Relaxed structures from a DFT study of an O vacancy in a stack of monoclinic HfO2(010) between Mo(110) electrodes with 5.6 more O per nm²

They can include metastable forms and reference structures, such as a clean host or a free molecule. Learned potentials proposed many of the starting structures, and made any amorphous part.

A periodic cell (Hf56Mo75O123), relaxed in r2SCAN:
254
Lattice="10.59 0 0 -1.6816 10.0883 0 -0.1836 -0.7258 30.254" pbc="T T T"
Mo 4.963 2.478 0.045
Mo 7.852 5.639 0.003
Mo 7.549 0.49 0.101
Mo 7.622 3.085 0.085
Mo -0.225 3.835 0.117
Mo -0.072 6.457 0.063
Mo 8.1 8.353 0.07
Mo 0.17 9.119 0.111
Mo 6.163 1.385 2.141
Mo 3.739 3.436 2.131
Mo 3.98 6.12 2.117
Mo 4.217 8.785 2.104
Mo 6.973 9.493 2.149
Mo 0.757 0.044 2.161
Mo 3.467 0.717 2.158
Mo 8.945 2.092 2.235
Mo 1.008 2.711 2.169
Mo 6.432 4.104 2.236
Mo 9.123 4.774 2.238
Mo 1.28 5.441 2.211
Mo 6.653 6.779 2.205
Mo -1.197 7.415 2.216
Mo 1.515 8.097 2.197
Mo 7.402 0.406 4.376
Mo 10.1 1.065 4.396
Mo 2.238 1.748 4.371
Mo 4.936 2.415 4.366
Mo 7.661 3.096 4.391
Mo -0.213 3.758 4.429
Mo 2.506 4.452 4.383
Mo 5.192 5.109 4.397
Mo 7.92 5.777 4.428
Mo 0.04 6.438 4.427
Mo 2.766 7.135 4.378
Mo 5.469 7.797 4.38
Mo 8.188 8.472 4.429
Mo 0.293 9.128 4.406
Mo 3.014 9.808 4.354
Mo 6.188 1.403 6.506
Mo 0.77 0.038 6.641
Mo 3.492 0.74 6.569
Mo 8.89 2.069 6.62
Mo 1.037 2.745 6.562
Mo 3.723 3.432 6.621
Mo 6.412 4.079 6.564
Mo 9.17 4.765 6.624
Mo 1.28 5.45 6.638
Mo 3.978 6.128 6.649
Mo 6.687 6.798 6.631
Mo 1.52 8.117 6.601
Mo 4.235 8.796 6.582
Mo 6.967 9.475 6.625
Mo -1.201 7.425 6.691
Mo 3.026 9.838 8.617
Mo 10.174 1.231 8.726
Mo 5.009 2.401 8.713
Mo 7.821 5.604 8.697
Mo 0.289 9.152 8.701
Mo 7.298 0.376 8.753
Mo 2.258 1.71 8.778
Mo 7.605 2.914 8.795
Mo -0.181 3.876 8.835
Mo 2.398 4.287 8.823
Mo 5.265 5.107 8.765
Mo 5.535 7.869 8.84
Mo 0.131 6.504 8.927
Mo 2.706 7.231 8.866
Mo 8.029 8.535 8.953
O 3.582 5.431 10.04
O 9.429 5.369 10.196
O -0.865 7.991 10.222
O 10.022 -0.018 10.317
O -0.218 2.608 10.522
O 2.237 0.205 10.579
O 2.385 2.873 10.555
O 6.542 5.38 10.606
O 4.164 7.852 10.586
O 4.943 2.836 10.693
O 1.428 7.12 10.678
O 6.935 7.909 10.653
O 7.275 0.218 10.821
O 7.707 2.775 10.98
Hf 8.986 1.259 11.417
Hf 3.67 1.463 11.462
Hf 8.168 6.448 11.484
Hf 2.986 6.441 11.714
Hf 6.252 3.829 11.828
Hf 0.318 8.675 11.872
Hf 1.002 3.449 11.957
Hf 5.538 8.689 12.001
O 2.046 9.744 12.548
O 2.672 4.673 12.625
O 7.973 4.721 12.759
O 8.804 -0.219 12.856
O -1.142 7.361 12.906
O 2.288 2.199 13.065
O -0.457 2.282 13.056
O 5.049 2.324 13.124
O 6.806 7.3 13.141
O 4.141 7.387 13.134
O 1.528 7.367 13.173
O 0.152 4.82 13.313
O 1.015 -0.306 13.367
O 5.302 4.862 13.354
O 6.252 -0.256 13.489
Hf 3.712 3.701 14.117
Hf 9.11 3.828 14.134
Hf 2.868 8.75 14.146
Hf 8.196 8.714 14.09
Hf 0.992 1.372 14.573
Hf 0.223 6.512 14.557
Hf 5.487 6.486 14.591
Hf 6.161 1.357 14.652
O 7.728 2.684 15.224
O 9.913 0.325 15.275
O 4.513 0.367 15.305
O 3.739 5.406 15.258
O 9.106 5.454 15.274
O 2.411 2.807 15.581
O -1.018 7.87 15.648
O 6.913 7.87 15.633
O -0.222 2.822 15.681
O 1.611 7.874 15.652
O 4.256 7.858 15.717
O 5.038 2.834 15.754
O 1.106 5.412 16.014
O 6.422 5.389 16.014
O 1.914 0.372 16.07
O 7.181 0.372 16.122
Hf 8.933 1.407 16.674
Hf 2.826 6.468 16.737
Hf 8.123 6.501 16.728
Hf 3.603 1.465 16.784
Hf 1.054 3.689 17.146
Hf 6.317 3.727 17.193
Hf 0.234 8.726 17.17
Hf 5.529 8.72 17.183
O 8.954 -0.302 17.818
O 2.801 4.726 17.824
O 8.104 4.721 17.773
O 3.633 -0.294 17.856
O -0.384 2.288 18.18
O 4.904 2.304 18.245
O 7.55 2.311 18.184
O 4.093 7.339 18.223
O -1.196 7.352 18.181
O 2.256 2.305 18.275
O 1.448 7.333 18.282
O 6.751 7.325 18.278
O 0.153 4.741 18.628
O 5.44 4.754 18.644
O 1.002 -0.31 18.662
O 6.3 -0.321 18.677
Hf 3.692 3.699 19.348
Hf 9.005 3.686 19.288
Hf 2.866 8.731 19.331
Hf 8.171 8.737 19.318
Hf 6.292 1.426 19.744
Hf 0.985 1.421 19.756
Hf 0.164 6.462 19.759
Hf 5.449 6.497 19.771
O 4.564 0.378 20.428
O 9.847 0.378 20.412
O 3.715 5.435 20.419
O 8.995 5.433 20.373
O 7.716 2.811 20.731
O -0.229 2.826 20.849
O 2.423 2.808 20.793
O 1.586 7.866 20.793
O 6.874 7.878 20.78
O 5.069 2.824 20.866
O -1.06 7.859 20.859
O 4.23 7.862 20.895
O 1.906 0.378 21.248
O 7.201 0.383 21.244
O 1.068 5.413 21.234
O 6.36 5.428 21.224
Hf 3.644 1.419 21.918
Hf 8.935 1.442 21.904
Hf 2.797 6.483 21.936
Hf 8.094 6.484 21.895
Hf 1.062 3.664 22.343
Hf 6.351 3.694 22.326
Hf 0.226 8.725 22.349
Hf 5.507 8.741 22.362
O 3.637 -0.303 23.041
O 8.936 -0.29 23.017
O 2.8 4.731 22.996
O 8.104 4.738 22.951
O -0.355 2.282 23.367
O 4.923 2.291 23.37
O 7.572 2.302 23.401
O 1.433 7.334 23.427
O 6.726 7.338 23.425
O -1.211 7.356 23.373
O 4.071 7.354 23.427
O 2.284 2.288 23.472
O 6.26 -0.294 23.819
O 0.161 4.737 23.801
O 5.446 4.735 23.813
O 1.028 -0.304 23.851
Hf 3.7 3.681 24.488
Hf 9.005 3.703 24.458
Hf 2.876 8.767 24.547
Hf 8.19 8.756 24.478
Hf 6.272 1.455 24.916
Hf 0.169 6.445 24.916
Hf 5.461 6.455 24.94
Hf 1.037 1.4 25.002
O 3.736 5.37 25.624
O 9.01 5.434 25.562
O 9.956 0.324 25.685
O 4.613 0.369 25.729
O 7.681 2.876 25.876
O 1.6 7.805 25.914
O 6.932 7.872 25.903
O -0.267 2.818 25.979
O 5.077 2.832 26.005
O 2.381 2.881 25.985
O -1.016 7.864 26.075
O 4.255 7.783 26.17
O 7.299 0.337 26.251
O 1.035 5.408 26.427
O 6.404 5.475 26.406
O 2.089 0.366 26.468
Hf 8.875 1.521 27.035
Hf 2.789 6.364 27.129
Hf 8.166 6.512 27.128
Hf 3.68 1.675 27.157
Hf 0.307 8.653 27.446
Hf 5.685 8.762 27.378
Hf 6.414 3.749 27.522
Hf 0.861 3.622 27.595
O 8.081 4.835 28.22
O 7.381 2.184 28.308
O 8.702 -0.089 28.377
O 1.985 7.8 28.431
O -0.47 2.236 28.485
O 2.158 2.346 28.508
O 4.714 3.061 28.496
O 2.137 4.944 28.536
O 6.804 7.385 28.475
O -0.878 7.201 28.62
O 3.938 0.474 28.824
O 4.213 6.065 28.819
O 1.084 -0.269 28.919
O 4.491 8.792 29.025
Mo 9.913 0.38 30.07
Mo 2.105 1.01 30.206
Mo 2.176 3.661 30.236
Mo 5.009 4.457 30.164
Mo 2.472 6.343 30.171
Mo 5.383 7.068 30.174
Mo 2.653 8.996 30.181

A periodic cell (Hf56Mo75O123), relaxed in r2SCAN:
254
Lattice="10.59 0 0 -1.6816 10.0883 0 -0.1836 -0.7258 30.254" pbc="T T T"
Mo 4.977 2.483 0.05
Mo 7.862 5.638 0.009
Mo 7.56 0.49 0.105
Mo 7.632 3.083 0.09
Mo -0.21 3.828 0.125
Mo -0.063 6.454 0.076
Mo 8.117 8.343 0.063
Mo 0.195 9.11 0.114
Mo 6.175 1.383 2.15
Mo 3.75 3.435 2.139
Mo 3.992 6.119 2.126
Mo 4.224 8.785 2.118
Mo 0.77 0.04 2.162
Mo 3.479 0.719 2.169
Mo 8.958 2.089 2.243
Mo 1.022 2.712 2.176
Mo 6.446 4.104 2.244
Mo 9.132 4.772 2.246
Mo 1.293 5.445 2.221
Mo 6.661 6.781 2.214
Mo -1.181 7.417 2.225
Mo 1.526 8.099 2.208
Mo 6.986 9.491 2.152
Mo 7.414 0.407 4.388
Mo 10.112 1.068 4.4
Mo 2.253 1.748 4.384
Mo 4.949 2.417 4.374
Mo 7.664 3.097 4.39
Mo -0.2 3.766 4.434
Mo 2.515 4.456 4.387
Mo 5.193 5.104 4.406
Mo 7.926 5.777 4.434
Mo 0.049 6.444 4.438
Mo 2.774 7.139 4.405
Mo 5.478 7.795 4.391
Mo 8.195 8.473 4.43
Mo 0.305 9.133 4.418
Mo 3.027 9.809 4.368
Mo 6.208 1.386 6.521
Mo 1.066 2.766 6.546
Mo 3.502 0.748 6.591
Mo 8.917 2.066 6.616
Mo 3.733 3.441 6.648
Mo 6.411 4.088 6.574
Mo 9.171 4.772 6.629
Mo 6.677 6.775 6.623
Mo 1.527 8.136 6.627
Mo 4.252 8.815 6.615
Mo 6.961 9.446 6.627
Mo 0.775 0.036 6.651
Mo 1.276 5.461 6.669
Mo 3.971 6.131 6.662
Mo -1.195 7.427 6.686
Mo 3.062 9.839 8.645
Mo 10.203 1.294 8.679
Mo 5.034 2.369 8.729
Mo 7.584 2.938 8.721
Mo 7.871 5.628 8.742
Mo 0.262 9.194 8.734
Mo 7.412 0.396 8.843
Mo 2.248 1.733 8.79
Mo 2.424 4.311 8.823
Mo 5.284 5.105 8.848
Mo -0.203 3.902 8.862
Mo 0.082 6.541 8.949
Mo 2.705 7.234 8.889
Mo 5.458 7.772 8.852
Mo 8.006 8.428 8.908
O 9.332 0.082 9.988
O 3.558 5.451 10.072
O 9.429 5.414 10.218
O -0.916 8.135 10.222
O -0.247 2.526 10.543
O 2.384 2.911 10.548
O 4.071 7.909 10.541
O 2.131 0.259 10.624
O 6.539 5.263 10.597
O 6.811 7.861 10.592
O 4.996 2.776 10.697
O 7.743 2.924 10.748
O 1.373 7.106 10.655
O 7.018 0.354 10.933
Hf 8.802 1.406 11.539
Hf 3.639 1.481 11.505
Hf 8.045 6.412 11.533
Hf 2.927 6.445 11.751
Hf 0.297 8.678 11.897
Hf 0.954 3.433 11.972
Hf 6.317 3.619 12.023
Hf 5.472 8.736 11.984
O 2.07 9.717 12.486
O 2.611 4.681 12.637
O 8.86 -0.294 12.717
O 7.951 4.786 12.751
O -1.177 7.359 12.877
O -0.461 2.247 13.062
O 2.241 2.195 13.056
O 4.907 2.294 13.122
O 6.763 7.299 13.122
O 4.122 7.393 13.101
O 1.494 7.36 13.174
O 0.069 4.76 13.302
O 5.285 4.834 13.355
O -0.655 9.763 13.392
O 6.296 -0.288 13.558
Hf 3.672 3.701 14.129
Hf 8.961 3.698 14.114
Hf 8.173 8.701 14.076
Hf 2.866 8.788 14.166
Hf 0.159 6.439 14.531
Hf 0.971 1.362 14.585
Hf 6.274 1.458 14.582
Hf 5.464 6.478 14.583
O 9.861 0.328 15.238
O 4.489 0.422 15.22
O 3.704 5.425 15.235
O 9.024 5.42 15.227
O 2.398 2.798 15.581
O 7.709 2.791 15.56
O -1.039 7.84 15.635
O 1.593 7.869 15.648
O 6.893 7.865 15.615
O -0.234 2.798 15.68
O 5.043 2.854 15.715
O 4.234 7.862 15.705
O 1.072 5.4 16.011
O 6.374 5.401 16.038
O 1.886 0.368 16.083
O 7.175 0.394 16.11
Hf 3.627 1.444 16.744
Hf 8.937 1.41 16.71
Hf 2.803 6.475 16.724
Hf 8.107 6.473 16.706
Hf 1.046 3.677 17.141
Hf 0.225 8.705 17.147
Hf 6.349 3.684 17.165
Hf 5.521 8.732 17.16
O 3.648 -0.313 17.819
O 8.952 -0.317 17.817
O 2.793 4.723 17.807
O 8.101 4.726 17.798
O -0.372 2.286 18.195
O 4.922 2.288 18.216
O -1.204 7.34 18.175
O 4.084 7.336 18.21
O 2.267 2.297 18.27
O 7.572 2.293 18.262
O 1.44 7.327 18.284
O 6.739 7.329 18.273
O 0.153 4.732 18.638
O 1.012 -0.327 18.668
O 6.301 -0.328 18.681
O 5.446 4.734 18.651
Hf 3.7 3.695 19.315
Hf 9 3.684 19.299
Hf 2.863 8.728 19.314
Hf 8.167 8.724 19.308
Hf 0.993 1.413 19.744
Hf 6.294 1.421 19.748
Hf 5.445 6.479 19.745
Hf 0.158 6.459 19.751
O 4.55 0.372 20.419
O 9.844 0.373 20.407
O 3.701 5.428 20.405
O 8.994 5.429 20.387
O 2.427 2.807 20.791
O 7.718 2.816 20.771
O 1.583 7.864 20.793
O 6.873 7.872 20.783
O -0.224 2.816 20.858
O 5.069 2.815 20.865
O -1.062 7.854 20.865
O 4.227 7.853 20.893
O 1.065 5.414 21.242
O 6.351 5.429 21.235
O 1.901 0.378 21.26
O 7.2 0.379 21.254
Hf 3.645 1.419 21.905
Hf 8.942 1.434 21.899
Hf 2.8 6.478 21.919
Hf 8.091 6.481 21.892
Hf 1.068 3.66 22.332
Hf 6.354 3.689 22.319
Hf 0.228 8.72 22.34
Hf 5.507 8.729 22.35
O 3.64 -0.304 23.041
O 8.939 -0.297 23.019
O 2.806 4.729 22.995
O 8.1 4.739 22.963
O -0.351 2.274 23.376
O 4.925 2.287 23.372
O 7.576 2.298 23.418
O 1.435 7.333 23.432
O 4.07 7.347 23.431
O 6.724 7.337 23.436
O -1.211 7.352 23.382
O 2.287 2.287 23.48
O 6.265 -0.303 23.828
O 0.164 4.729 23.807
O 5.447 4.729 23.826
O 1.032 -0.312 23.862
Hf 3.702 3.681 24.482
Hf 9.004 3.697 24.453
Hf 2.873 8.765 24.534
Hf 8.187 8.754 24.473
Hf 6.274 1.45 24.91
Hf 0.168 6.44 24.907
Hf 5.458 6.453 24.936
Hf 1.034 1.399 24.991
O 3.732 5.365 25.633
O 9.009 5.429 25.569
O 9.955 0.32 25.691
O 4.611 0.365 25.735
O 7.684 2.875 25.889
O 1.602 7.805 25.922
O 6.934 7.871 25.912
O -0.265 2.815 25.985
O 5.081 2.827 26.012
O 2.381 2.879 25.998
O -1.018 7.854 26.087
O 4.257 7.777 26.185
O 7.298 0.341 26.266
O 1.034 5.41 26.434
O 6.402 5.477 26.417
O 2.09 0.365 26.478
Hf 8.882 1.52 27.038
Hf 2.788 6.369 27.125
Hf 8.162 6.505 27.123
Hf 3.686 1.669 27.154
Hf 0.303 8.653 27.433
Hf 5.688 8.762 27.375
Hf 6.42 3.742 27.515
Hf 0.879 3.614 27.58
O 8.082 4.834 28.229
O 7.394 2.188 28.323
O 8.708 -0.091 28.39
O 1.973 7.801 28.45
O -0.456 2.237 28.49
O 2.17 2.345 28.52
O 4.727 3.06 28.505
O 2.143 4.944 28.539
O 6.805 7.384 28.487
O -0.886 7.207 28.65
O 3.946 0.479 28.84
O 4.216 6.065 28.831
O 1.103 -0.275 28.931
O 4.499 8.791 29.033
Mo 9.924 0.378 30.077
Mo 2.119 1.008 30.211
Mo 2.181 3.664 30.237
Mo 5.015 4.46 30.172
Mo 2.485 6.343 30.17
Mo 5.392 7.069 30.177
Mo 2.666 8.996 30.191

A periodic cell (Hf56Mo75O123), relaxed in HSE06:
254
Lattice="10.59 0 0 -1.6816 10.0883 0 -0.1836 -0.7258 30.254" pbc="T T T"
Mo 2.343 4.385 0
Mo 7.85 5.649 0.031
Mo 7.572 0.494 0.118
Mo 4.957 2.485 0.076
Mo 7.624 3.084 0.107
Mo -0.209 3.836 0.144
Mo -0.07 6.473 0.09
Mo 8.088 8.336 0.091
Mo 0.155 9.131 0.141
Mo 6.164 1.383 2.148
Mo 3.742 3.437 2.138
Mo 3.985 6.116 2.127
Mo 4.215 8.785 2.11
Mo 0.76 0.045 2.167
Mo 3.466 0.713 2.168
Mo 8.949 2.088 2.244
Mo 1.002 2.706 2.186
Mo 6.441 4.097 2.248
Mo 9.129 4.772 2.242
Mo 1.282 5.442 2.224
Mo 6.653 6.772 2.225
Mo -1.191 7.407 2.223
Mo 1.514 8.091 2.211
Mo 6.977 9.49 2.151
Mo 7.404 0.406 4.38
Mo 10.094 1.063 4.393
Mo 2.238 1.747 4.373
Mo 4.937 2.413 4.366
Mo 7.662 3.098 4.388
Mo -0.211 3.749 4.43
Mo 2.507 4.456 4.38
Mo 5.194 5.104 4.401
Mo 7.926 5.772 4.427
Mo 0.039 6.433 4.427
Mo 2.77 7.136 4.373
Mo 5.471 7.791 4.379
Mo 8.193 8.469 4.434
Mo 0.293 9.12 4.406
Mo 3.016 9.806 4.351
Mo 6.193 1.399 6.493
Mo 1.046 2.74 6.548
Mo 6.414 4.076 6.55
Mo 0.778 0.034 6.637
Mo 3.501 0.735 6.559
Mo 8.897 2.063 6.62
Mo 3.73 3.422 6.611
Mo 9.178 4.763 6.615
Mo 1.29 5.444 6.616
Mo 3.988 6.119 6.645
Mo 6.685 6.799 6.628
Mo 1.52 8.113 6.589
Mo 4.226 8.795 6.572
Mo 6.97 9.473 6.616
Mo -1.197 7.418 6.677
Mo 3.034 9.83 8.579
Mo 7.298 0.364 8.725
Mo 10.172 1.235 8.705
Mo 5.022 2.405 8.688
Mo 5.263 5.09 8.746
Mo 7.809 5.588 8.673
Mo 0.298 9.15 8.67
Mo 2.266 1.714 8.755
Mo 7.601 2.917 8.774
Mo -0.166 3.872 8.805
Mo 2.4 4.277 8.799
Mo 5.552 7.896 8.83
Mo 0.147 6.511 8.904
Mo 2.697 7.218 8.851
Mo 8.023 8.536 8.928
O 3.584 5.434 9.999
O 9.433 5.379 10.146
O -0.844 7.995 10.157
O 10.027 -0.028 10.28
O 2.243 0.202 10.54
O -0.22 2.608 10.487
O 2.38 2.874 10.525
O 6.55 5.389 10.566
O 4.167 7.844 10.554
O 6.931 7.91 10.618
O 4.938 2.814 10.673
O 1.429 7.108 10.653
O 7.282 0.216 10.79
O 7.699 2.768 10.948
Hf 8.991 1.255 11.371
Hf 3.656 1.46 11.431
Hf 8.168 6.444 11.447
Hf 2.992 6.443 11.684
Hf 6.248 3.831 11.779
Hf 0.322 8.676 11.838
Hf 1.001 3.456 11.922
Hf 5.541 8.698 11.974
O 2.038 9.745 12.523
O 2.67 4.676 12.599
O 7.97 4.713 12.725
O 8.805 -0.217 12.825
O -1.144 7.372 12.865
O 2.287 2.21 13.039
O -0.451 2.294 13.025
O 5.058 2.338 13.112
O 6.805 7.31 13.117
O 4.14 7.395 13.111
O 1.527 7.376 13.151
O 1.015 -0.305 13.345
O 0.149 4.824 13.291
O 5.292 4.871 13.312
O 6.245 -0.252 13.469
Hf 3.716 3.706 14.094
Hf 9.114 3.832 14.111
Hf 8.197 8.72 14.065
Hf 2.867 8.754 14.127
Hf 0.225 6.511 14.539
Hf 0.994 1.373 14.552
Hf 6.157 1.358 14.639
Hf 5.487 6.484 14.568
O 7.741 2.666 15.184
O 3.75 5.405 15.245
O 9.917 0.327 15.256
O 4.513 0.366 15.294
O 9.11 5.454 15.257
O 2.415 2.803 15.565
O -1.016 7.864 15.63
O 1.613 7.868 15.637
O 6.914 7.864 15.617
O -0.219 2.819 15.665
O 5.044 2.827 15.749
O 4.258 7.85 15.704
O 1.114 5.413 15.997
O 6.427 5.388 15.996
O 1.915 0.375 16.057
O 7.183 0.375 16.113
Hf 8.932 1.405 16.659
Hf 2.826 6.467 16.728
Hf 8.121 6.5 16.715
Hf 3.6 1.464 16.776
Hf 1.053 3.693 17.137
Hf 6.308 3.738 17.195
Hf 0.233 8.731 17.16
Hf 5.528 8.724 17.175
O 8.949 -0.299 17.811
O 2.793 4.729 17.822
O 8.092 4.728 17.774
O 3.624 -0.291 17.853
O -0.389 2.299 18.172
O 4.898 2.316 18.246
O 7.544 2.322 18.176
O 4.089 7.349 18.219
O -1.201 7.361 18.173
O 2.252 2.314 18.27
O 1.445 7.343 18.278
O 6.747 7.336 18.274
O 0.144 4.744 18.62
O 5.428 4.762 18.642
O 0.995 -0.309 18.657
O 6.293 -0.318 18.672
Hf 9.004 3.69 19.286
Hf 2.864 8.735 19.332
Hf 8.17 8.741 19.317
Hf 3.688 3.705 19.352
Hf 6.288 1.426 19.746
Hf 0.983 1.419 19.758
Hf 0.162 6.462 19.76
Hf 5.446 6.5 19.775
O 4.567 0.379 20.435
O 9.851 0.379 20.417
O 3.719 5.437 20.43
O 9.003 5.432 20.382
O 7.716 2.805 20.732
O 2.421 2.803 20.797
O 1.585 7.861 20.799
O 6.875 7.872 20.785
O -0.229 2.819 20.855
O 5.068 2.82 20.873
O -1.06 7.853 20.866
O 4.229 7.859 20.902
O 7.205 0.385 21.249
O 1.072 5.414 21.238
O 6.367 5.429 21.227
O 1.91 0.377 21.253
Hf 3.639 1.418 21.928
Hf 8.931 1.442 21.914
Hf 2.792 6.482 21.948
Hf 8.092 6.483 21.906
Hf 6.35 3.698 22.336
Hf 1.059 3.668 22.355
Hf 0.225 8.729 22.361
Hf 5.505 8.746 22.373
O 8.929 -0.288 23.032
O 2.789 4.733 23.012
O 8.095 4.741 22.972
O 3.63 -0.301 23.057
O -0.362 2.294 23.383
O 4.919 2.298 23.385
O 7.567 2.31 23.413
O 1.429 7.342 23.445
O 6.723 7.347 23.44
O -1.214 7.365 23.391
O 4.066 7.363 23.441
O 2.278 2.294 23.483
O 6.252 -0.293 23.835
O 0.153 4.74 23.818
O 5.436 4.737 23.822
O 1.022 -0.301 23.869
Hf 3.698 3.681 24.504
Hf 9.004 3.705 24.479
Hf 8.187 8.762 24.498
Hf 2.872 8.77 24.566
Hf 6.269 1.453 24.936
Hf 0.166 6.442 24.943
Hf 1.037 1.397 25.028
Hf 5.458 6.453 24.956
O 3.742 5.367 25.644
O 9.017 5.432 25.593
O 9.958 0.325 25.706
O 4.617 0.368 25.755
O 7.681 2.866 25.895
O 1.603 7.796 25.943
O 6.93 7.872 25.927
O -0.269 2.812 26.018
O 5.074 2.827 26.03
O 2.389 2.862 25.998
O -1.014 7.855 26.112
O 4.257 7.774 26.193
O 7.296 0.339 26.28
O 6.409 5.474 26.42
O 2.093 0.355 26.499
O 1.037 5.406 26.459
Hf 8.869 1.517 27.066
Hf 3.672 1.679 27.186
Hf 2.791 6.352 27.156
Hf 8.153 6.511 27.155
Hf 5.677 8.762 27.409
Hf 0.315 8.644 27.486
Hf 0.844 3.63 27.645
Hf 6.407 3.751 27.554
O 7.397 2.209 28.338
O 8.054 4.849 28.257
O 8.681 -0.089 28.41
O -0.465 2.198 28.535
O 2.153 2.353 28.535
O 4.716 3.05 28.529
O 6.798 7.392 28.502
O 2.01 7.787 28.464
O 2.151 4.934 28.562
O -0.874 7.21 28.672
O 3.905 0.482 28.884
O 4.214 6.052 28.872
O 1.098 -0.272 28.956
O 4.5 8.784 29.073
Mo 9.913 0.396 30.078
Mo 2.129 1.011 30.214
Mo 5.011 4.466 30.193
Mo 2.469 6.343 30.181
Mo 5.393 7.065 30.199
Mo 2.651 8.993 30.208
